Relaxed surfaces of AuHf7O16 (P1)

Miller indices refer to the conventional cell with roughly a = 7.1 Å, b = 7.3 Å, c = 7.3 Å, alpha = 87.6°, beta = 119.2°, gamma = 60.8°. A slab's termination, or an adsorbate's site, needn't be the most stable one. Unless it was free, the lattice is the bulk crystal's, which may come from another functional.

A (001) slab (2 Au, 14 Hf and 32 O atoms), relaxed in r2SCAN with the first 21 atoms held:
48
Lattice="7.0191 0 0 3.4075 6.3812 0 0 0 26.1787" pbc="T T F"
O 5.982 2.601 10.768
O 2.888 1.838 10.895
O 7.725 4.7 11.098
O 0.805 0.558 11.492
Hf 7.975 2.662 11.604
Au 4.285 3.114 11.697
Hf 9.546 5.837 11.691
Hf 6.193 6.144 11.744
O 4.581 0.551 12.354
O 2.583 3.827 12.593
O 5.437 4.44 12.688
O 7.303 2.392 13.49
O 2.509 0.509 13.698
O 9.844 6.148 13.879
O 4.234 2.686 14.248
Hf 4.539 0.641 14.442
O 7.754 4.863 14.509
Hf 6.096 3.664 14.677
Hf 2.711 4.079 14.776
Hf 0.937 0.786 14.93
O 4.551 5 15.364
O 3.608 0.051 7.507
O 9.422 4.594 7.707
O 6.131 3.949 8.021
O 0.683 0.548 8.054
O 4.175 2.444 8.391
Hf 4.233 4.829 8.417
Hf 2.516 1.352 8.811
Hf 6.139 1.905 8.827
Hf 7.829 4.885 8.853
O 8.035 2.744 9.35
O 5.399 0.204 9.694
O 5.907 5.906 9.692
O 3.441 4.627 10.208
O 6.067 1.735 15.644
O 1.816 2.523 15.752
O 3.471 0.66 16.142
O 6.423 4.022 16.864
O 2.559 4.725 16.867
O 0.789 0.53 16.991
Hf 4.618 4.931 17.451
Hf 2.56 1.751 17.622
Hf 6.299 1.886 17.722
Au 7.83 5.324 17.742
O 4.315 2.903 17.984
O 6.075 6.098 18.478
O 5.529 0.312 18.617
O 7.976 2.451 18.612

A (10-1) slab (4 Au, 28 Hf and 64 O atoms, net moment 4 μB), relaxed in r2SCAN with the first 38 atoms held:
96
Lattice="7.2679 0 0 -0.1561 12.5994 0 0 0 26.7203" pbc="T T F"
Au 2.464 5.649 11.414
Au 6.02 11.948 11.414
O 2.549 3.634 11.466
O 6.105 9.934 11.466
Hf 0.818 2.476 11.641
Hf 4.374 8.776 11.641
Hf 4.638 2.885 11.72
Hf 0.926 9.184 11.72
Hf 6.13 5.947 11.843
Hf 2.418 12.246 11.843
O 6.519 3.775 12.269
O 2.807 10.075 12.269
O 0.905 0.658 12.593
O 3.848 1.219 12.624
O 4.461 6.958 12.593
O 0.136 7.519 12.624
O 2.016 5.503 13.36
O 5.572 11.802 13.36
O 4.4 3.654 13.678
O 0.688 9.954 13.678
O 1.129 2.935 13.773
O 4.685 9.235 13.773
O 6.192 5.771 13.999
O 2.48 12.07 13.999
O 6.249 1.66 14.312
O 2.537 7.96 14.312
Hf 4.545 0.551 14.537
Hf 6.507 3.739 14.474
Hf 0.833 6.851 14.537
Hf 2.795 10.039 14.474
Hf 1.004 0.868 14.595
Hf 4.56 7.168 14.595
Hf 2.703 3.976 14.727
Hf 6.259 10.275 14.727
O 2.886 1.812 15.246
O 6.441 8.112 15.246
O 0.826 4.926 15.472
O 4.382 11.226 15.472
O 1.917 9.311 7.629
O 4.639 0.617 7.939
O 0.719 1.203 7.892
O 6.028 4.323 7.969
O 0.393 6.71 8.014
O 6.07 9.879 8.012
O 2.481 3.528 8.054
O 4.353 7.007 8.091
O 2.434 11.827 8.363
Hf 2.637 1.405 8.553
Hf 6.13 7.874 8.6
Hf 0.652 4.722 8.683
Hf 0.769 10.592 8.699
Hf 4.391 11.195 8.69
Hf 4.219 4.511 8.782
Hf 2.546 7.873 8.831
Hf 6.295 1.493 8.904
O 2.552 5.723 9.38
O 6.322 12.028 9.382
O 4.435 2.592 9.552
O 3.818 9.359 9.593
O 0.624 8.794 9.688
O 0.207 3.016 9.756
O 2.115 1.191 10.446
O 0.251 5.544 10.458
O 5.634 7.523 10.491
O 4.006 11.909 10.529
O 4.775 4.848 10.71
O 1.144 11.081 10.688
O 6.18 1.367 11.087
O 2.496 7.706 11.069
O 0.028 11.902 15.548
O 3.832 5.547 15.646
O 5.67 3.544 16.276
O 3.938 8.285 16.286
O 1.869 10.137 16.276
O 5.018 0.868 16.529
O 1.217 7.224 16.731
O 0.833 1.412 16.822
O 2.528 3.787 16.891
O 6.211 10.14 16.913
Au 6.05 8.135 17.3
Hf 4.362 4.838 17.537
Hf 1.017 5.246 17.543
Hf 4.608 11.6 17.532
Au 2.641 1.931 17.623
O 6.073 6.092 17.587
Hf 0.701 11.516 17.556
Hf 6.231 2.084 17.671
Hf 2.372 8.814 17.692
O 2.611 12.498 17.937
O 4.385 2.824 18.43
O 0.005 3.705 18.363
O 2.806 5.789 18.394
O 3.821 10.001 18.378
O 6.29 12.482 18.383
O 1.055 9.927 18.657
O 5.503 8.282 19.11

A (110) slab (2 Au, 14 Hf and 32 O atoms), relaxed in r2SCAN with the first 20 atoms held:
48
Lattice="7.2679 0 0 -3.5966 6.347 0 0 0 25.8437" pbc="T T F"
O -0.555 6.203 10.842
O 4.732 3.31 10.889
O 0.685 0.922 11.163
Hf -0.867 2.23 11.535
Hf -2.437 5.24 11.464
Au 2.735 1.719 11.645
Hf 1.104 5.064 11.734
O 5.079 0.765 12.181
O 2.288 3.46 12.527
O -0.805 4.152 12.525
O 4.071 5.53 13.316
O 2.82 0.993 13.525
O -0.477 1.788 13.703
O 1.097 5.188 13.871
Hf 4.91 0.94 14.314
O 4.671 3.043 14.356
Hf 2.975 4.136 14.462
Hf -0.49 3.811 14.583
Hf 1.09 0.71 14.662
O 1.4 2.854 15.056
O 3.87 1.607 7.471
O -0.837 3.516 7.797
O 0.933 1.2 8.036
O 2.908 4.085 7.974
O 0.936 5.66 8.436
Hf 1.004 3.278 8.491
Hf 2.751 0.323 8.742
Hf 4.708 3.151 8.749
Hf 2.988 6.133 8.783
O -2.344 5.273 9.183
O 5.824 1.513 9.551
O 2.758 2.159 9.69
O 0.449 3.581 10.382
O 2.813 5.325 10.626
O 2.883 6.147 15.265
O -1.249 5.482 15.471
O 4.083 1.114 16.197
O -0.701 2.915 16.459
O 3.099 3.932 16.669
O 1.019 0.839 16.778
Hf 1.362 2.848 17.208
Hf -0.87 6.138 17.421
Hf 4.807 2.64 17.54
Au 2.687 5.793 17.576
O 0.858 4.845 17.829
O -1.929 4.591 18.154
O 2.789 1.831 18.291
O 5.752 1.14 18.445
